Relaxed surfaces of ZrZn (Pm-3m)

Miller indices refer to the conventional cell with roughly a = 3.3 Å. A slab's termination, or an adsorbate's site, needn't be the most stable one. Unless it was free, the lattice is the bulk crystal's, which may come from another functional.

A (100) slab (5 Zn and 5 Zr atoms), relaxed in r2SCAN+rVV10 with the first 4 atoms held:
10
Lattice="3.3118 0 0 0 3.3118 0 0 0 29.9029" pbc="T T F"
Zn 1.656 1.656 12.468
Zr 0 0 14.124
Zn 1.656 1.656 15.779
Zr 0 0 17.435
Zr 0 0 7.542
Zn 1.656 1.656 9.113
Zr 0 0 10.817
Zn 1.656 1.656 19.12
Zr 0 0 20.841
Zn 1.656 1.656 22.45

A (211) slab (12 Zn and 12 Zr atoms), relaxed in r2SCAN+rVV10:
24
Lattice="4.6835 0 0 0 5.7361 0 0 0 29.8722" pbc="T T F"
Zn 0 4.696 7.593
Zr 0 1.831 7.758
Zn 2.342 2.924 8.628
Zr 2.342 5.698 8.823
Zr 0 3.789 10.239
Zn 0 0.87 10.302
Zr 2.342 1.934 11.475
Zn 2.342 4.829 11.554
Zn 0 2.822 12.917
Zr 0 5.716 12.977
Zn 2.342 0.974 14.208
Zr 2.342 3.801 14.225
Zr 0 1.936 15.648
Zn 0 4.762 15.665
Zr 2.342 0.02 16.896
Zn 2.342 2.914 16.956
Zn 0 0.907 18.318
Zr 0 3.802 18.398
Zr 2.342 1.948 19.633
Zn 2.342 4.867 19.57
Zr 0 0.038 21.049
Zn 0 2.812 21.245
Zr 2.342 3.905 22.115
Zn 2.342 1.04 22.279

A (110) slab (7 Zn and 7 Zr atoms), relaxed in r2SCAN+rVV10:
14
Lattice="3.3118 0 0 0 4.6835 0 0 0 29.0506" pbc="T T F"
Zr 0 0 7.482
Zn 1.656 2.342 7.507
Zn 1.656 0 9.805
Zr 0 2.342 9.846
Zr 0 0 12.168
Zn 1.656 2.342 12.19
Zn 1.656 0 14.525
Zr 0 2.342 14.525
Zr 0 0 16.882
Zn 1.656 2.342 16.861
Zn 1.656 0 19.245
Zr 0 2.342 19.205
Zn 1.656 2.342 21.544
Zr 0 0 21.568

A (210) slab (11 Zn and 11 Zr atoms), relaxed in r2SCAN+rVV10 with the first 10 atoms held:
22
Lattice="3.3118 0 0 0 7.4053 0 0 0 30.5511" pbc="T T F"
Zr 0 5.924 11.943
Zn 1.656 0.741 12.684
Zr 0 2.962 13.424
Zn 1.656 5.184 14.165
Zr 0 0 14.905
Zn 1.656 2.222 15.646
Zr 0 4.443 16.386
Zn 1.656 6.665 17.127
Zr 0 1.481 17.867
Zn 1.656 3.703 18.608
Zr 0 7.373 7.7
Zn 1.656 2.161 8.134
Zr 0 4.331 8.904
Zn 1.656 6.554 9.752
Zr 0 1.47 10.455
Zn 1.656 3.714 11.171
Zr 0 5.901 19.403
Zn 1.656 0.809 20.007
Zr 0 3.049 20.885
Zn 1.656 5.127 21.852
Zr 0 0.069 22.131
Zn 1.656 2.372 23.003

A (310) slab (15 Zn and 15 Zr atoms), relaxed in r2SCAN+rVV10:
30
Lattice="3.3118 0 0 0 10.4727 0 0 0 29.6617" pbc="T T F"
Zn 1.656 5.076 7.457
Zr 0 10.447 7.774
Zn 1.656 2.208 8.281
Zr 0 7.209 8.558
Zr 0 4.159 9.494
Zn 1.656 9.332 9.682
Zr 0 1.091 10.599
Zn 1.656 6.241 10.645
Zn 1.656 3.192 11.655
Zr 0 8.349 11.744
Zn 1.656 0 12.696
Zr 0 5.24 12.743
Zr 0 2.105 13.737
Zn 1.656 7.308 13.843
Zn 1.656 4.189 14.831
Zr 0 9.425 14.831
Zn 1.656 1.07 15.819
Zr 0 6.273 15.925
Zr 0 3.138 16.919
Zn 1.656 8.379 16.965
Zr 0 0.029 17.918
Zn 1.656 5.186 18.007
Zn 1.656 2.137 19.017
Zr 0 7.287 19.063
Zn 1.656 9.519 19.98
Zr 0 4.219 20.168
Zr 0 1.169 21.104
Zn 1.656 6.17 21.381
Zr 0 8.404 21.888
Zn 1.656 3.302 22.205

A (320) slab (15 Zn and 15 Zr atoms), relaxed in r2SCAN+rVV10 with the first 12 atoms held:
30
Lattice="3.3118 0 0 0 11.9407 0 0 0 28.3185" pbc="T T F"
Zr 0 8.267 11.633
Zn 1.656 10.563 12.093
Zr 0 0.919 12.552
Zn 1.656 3.215 13.011
Zr 0 5.511 13.47
Zn 1.656 7.807 13.93
Zr 0 10.104 14.389
Zn 1.656 0.459 14.848
Zr 0 2.756 15.307
Zn 1.656 5.052 15.767
Zr 0 7.348 16.226
Zn 1.656 9.644 16.685
Zn 1.656 11.326 7.566
Zr 0 1.761 8.091
Zn 1.656 4.084 8.387
Zr 0 6.377 8.952
Zn 1.656 8.73 9.156
Zr 0 10.928 9.761
Zn 1.656 1.303 10.31
Zr 0 3.647 10.723
Zn 1.656 5.951 11.206
Zr 0 0.01 17.153
Zn 1.656 2.297 17.634
Zr 0 4.61 18.036
Zn 1.656 7.008 18.484
Zr 0 9.304 19.05
Zn 1.656 11.568 19.448
Zr 0 1.875 19.933
Zn 1.656 4.123 20.388
Zr 0 6.358 20.594

A (100) slab (10 Zn and 10 Zr atoms), relaxed in r2SCAN+rVV10:
20
Lattice="3.3118 0 0 0 6.6235 0 0 0 31.5588" pbc="T T F"
Zn 1.656 4.968 7.52
Zr 0 3.326 9.142
Zr 0 6.61 9.142
Zn 1.656 1.656 10.755
Zn 1.656 4.968 10.811
Zr 0 0.011 12.475
Zr 0 3.301 12.475
Zn 1.656 1.656 14.126
Zn 1.656 4.968 14.122
Zr 0 0 15.779
Zr 0 3.312 15.779
Zn 1.656 1.656 17.437
Zn 1.656 4.968 17.432
Zr 0 3.323 19.084
Zr 0 6.612 19.084
Zn 1.656 1.656 20.747
Zn 1.656 4.968 20.803
Zr 0 0.014 22.416
Zr 0 3.298 22.416
Zn 1.656 1.656 24.039
